Relaxed point defects in CaMnP4O12 (C2/c)

Each is one defect in a periodic cell, named by the atoms that it adds and removes. Nearby atoms may have rearranged, and its site needn't be the most stable one. Unless it was free, the lattice is the bulk crystal's, which may come from another functional.

One interstitial O atom (Ca2Mn2O25P8), relaxed in r2SCAN+U with the lattice free:
37
Lattice="-6.2443 -4.5174 -0.1012 6.1108 -4.3285 -0.0191 -5.1476 -17.6429 8.645" pbc="T T T"
P -0.266 -6.89 0.111
O -4.988 -5.796 0.481
O -1.106 -2.238 0.639
O -0.846 -5.688 0.733
O 2.631 -8.362 1.291
O 0.132 -7.943 1.251
O 2.161 -5.65 1.534
P 1.292 -8.99 1.571
Ca -1.446 -12.903 2.1
O -2.719 -8.302 2.112
P -4.075 -9.112 2.465
O -2.665 -6.942 2.624
O -5.259 -8.208 2.652
O 1.046 -9.525 2.923
O -1.61 -10.992 3.631
O -3.799 -9.698 3.92
O -1.699 -14.225 3.969
P -2.416 -15.519 4.059
Mn 0.527 -11.055 4.286
O -1.463 -16.731 4.439
P -2.765 -10.736 4.564
O -3.647 -15.547 4.926
O -3.53 -11.892 5.054
O -2.402 -18.703 5.694
O -6.313 -16.952 5.666
O -6.047 -13.943 5.662
P -1.261 -17.586 5.795
Ca -3.84 -13.623 6.425
P -6.566 -17.574 6.979
O -1.492 -16.756 6.991
O -7.875 -18.286 7.202
O -5.372 -18.599 7.278
O -4.252 -24.354 7.81
O -4.422 -20.871 7.815
O -0.347 -20.807 8.119
P -5.033 -19.676 8.417
Mn -8.29 -20.03 8.513
